Relaxed structures: P6/mmm MgB2(10-11) on Im-3m V(110)

2 cells of MgB2(10-11) on 4 of V(110), with [1-210] along [001]; the film is strained by −2.9% and −4.0% in the plane and +1.4% along its normal. The learned potential PET-MAD placed the film on the substrate, for up to three pairs of terminations. DFT then relaxed up to 6 Å on each side of the interface, with the rest of the substrate held and the rest of the film rigid, and the same atoms of each slab alone.

The interface (24 B, 12 Mg and 24 V atoms), relaxed in r2SCAN+rVV10:
60
Lattice="1.7199 2.4322 0 -6.8794 4.8645 0 0 0 38.4" pbc="T T F"
V -2.577 3.636 7.548
V 0.002 3.636 7.548
V -6.017 6.069 7.548
V -3.437 6.069 7.548
V -0.859 2.423 9.513
V -4.299 4.855 9.513
V -1.719 4.855 9.513
V -5.159 7.288 9.513
V 0.859 1.214 11.648
V -2.581 3.647 11.648
V -0.001 3.647 11.648
V -3.441 6.079 11.648
V -3.428 2.426 13.692
V -0.828 2.412 13.744
V -4.33 4.887 13.714
V -0.009 0.007 13.75
V -2.558 3.638 15.683
V -5.191 3.674 15.725
V -1.692 1.201 15.816
V 0.852 1.226 15.865
V -4.278 4.856 17.749
V -3.471 2.461 17.756
V -0.939 2.495 17.935
V -6.772 4.795 18.173
B -2.359 1.675 19.473
B -5.258 5.549 19.661
B -2.079 3.301 19.936
Mg -4.525 3.207 20.108
Mg -0.14 1.931 20.352
B -6.435 4.557 20.456
B -2.885 3.872 21.734
B -0.314 0.229 21.933
Mg -4.814 5.236 22.248
Mg -2.248 1.597 22.283
B -4.134 2.93 22.45
B 0.14 1.733 22.648
B -0.694 2.322 24.045
B -4.979 3.528 23.997
Mg -0.034 0.031 24.404
Mg -2.621 3.685 24.371
B -1.964 1.396 24.747
B -4.544 5.044 24.747
B -2.804 1.989 26.172
B -5.384 5.638 26.172
Mg -0.427 2.135 26.508
Mg -4.727 3.352 26.508
B -2.365 3.505 26.878
B -6.665 4.721 26.878
B -0.613 0.443 28.323
B -3.193 4.091 28.323
Mg -2.532 1.801 28.577
Mg -5.112 5.449 28.577
B -0.127 1.924 29.015
B -4.427 3.14 29.015
B -0.973 2.525 30.579
B -5.273 3.741 30.579
Mg -0.317 0.236 30.834
Mg -2.897 3.885 30.834
B -2.217 1.581 30.965
B -4.797 5.23 30.965

The strained slab of P6/mmm MgB2(10-11) alone (24 B and 12 Mg atoms), relaxed in r2SCAN+rVV10:
36
Lattice="1.7199 2.4322 0 -6.8794 4.8645 0 0 0 25.6" pbc="T T F"
B -2.62 1.867 7.203
B -5.2 5.515 7.203
Mg -0.219 1.993 7.378
Mg -4.519 3.209 7.377
B -2.132 3.346 7.574
B -6.431 4.562 7.574
B -0.368 0.274 9.199
B -2.948 3.922 9.199
Mg -2.258 1.61 9.641
Mg -4.838 5.259 9.641
B 0.127 1.748 9.874
B -4.172 2.964 9.874
B -0.709 2.338 11.366
B -5.008 3.555 11.366
Mg -0.058 0.055 11.734
Mg -2.638 3.703 11.734
B -1.982 1.415 12.088
B -4.562 5.064 12.088
B -2.823 2.008 13.513
B -5.403 5.657 13.513
Mg -0.446 2.155 13.849
Mg -4.745 3.371 13.849
B -2.383 3.524 14.22
B -6.683 4.74 14.22
B -0.631 0.462 15.664
B -3.211 4.11 15.664
Mg -2.551 1.82 15.918
Mg -5.13 5.468 15.918
B -0.146 1.943 16.356
B -4.445 3.159 16.356
B -0.991 2.544 17.92
B -5.291 3.76 17.92
Mg -0.335 0.255 18.175
Mg -2.915 3.904 18.175
B -2.236 1.6 18.306
B -4.816 5.249 18.306
